Relaxed structures: Fm-3m Pd(100) on Fm-3m CaF2(111)

5 cells of Pd(100) on 3 of CaF2(111), with [001] along [10-1]; the film is strained by +2.3% and −1.5% in the plane and −0.3% along its normal. The learned potential PET-MAD placed the film on the substrate, for up to three pairs of terminations. DFT then relaxed up to 6 Å on each side of the interface, with the rest of the substrate held and the rest of the film rigid, and the same atoms of each slab alone.

The strained slab of Fm-3m Pd(100) alone (Pd30), relaxed in r2SCAN+rVV10:
30
Lattice="3.8374 0 0 -1.9187 9.9698 0 0 0 23.04" pbc="T T F"
Pd -0.088 1.209 6.73
Pd 1.831 3.206 6.73
Pd -0.089 5.196 6.728
Pd 1.83 7.19 6.728
Pd -0.087 9.186 6.729
Pd 1.83 1.209 8.639
Pd -0.088 3.203 8.64
Pd 1.828 5.198 8.639
Pd -0.09 7.19 8.637
Pd 1.829 9.182 8.639
Pd -0.089 1.207 10.559
Pd 1.829 3.2 10.56
Pd -0.091 5.196 10.561
Pd 1.828 7.19 10.56
Pd -0.09 9.183 10.56
Pd 1.829 1.208 12.481
Pd -0.09 3.202 12.481
Pd 1.829 5.196 12.481
Pd -0.09 7.19 12.481
Pd 1.829 9.184 12.481
Pd -0.09 1.207 14.403
Pd 1.829 3.201 14.403
Pd -0.09 5.195 14.403
Pd 1.829 7.189 14.403
Pd -0.09 9.183 14.403
Pd 1.829 1.206 16.312
Pd -0.09 3.2 16.312
Pd 1.829 5.194 16.312
Pd -0.09 7.188 16.312
Pd 1.829 9.182 16.312
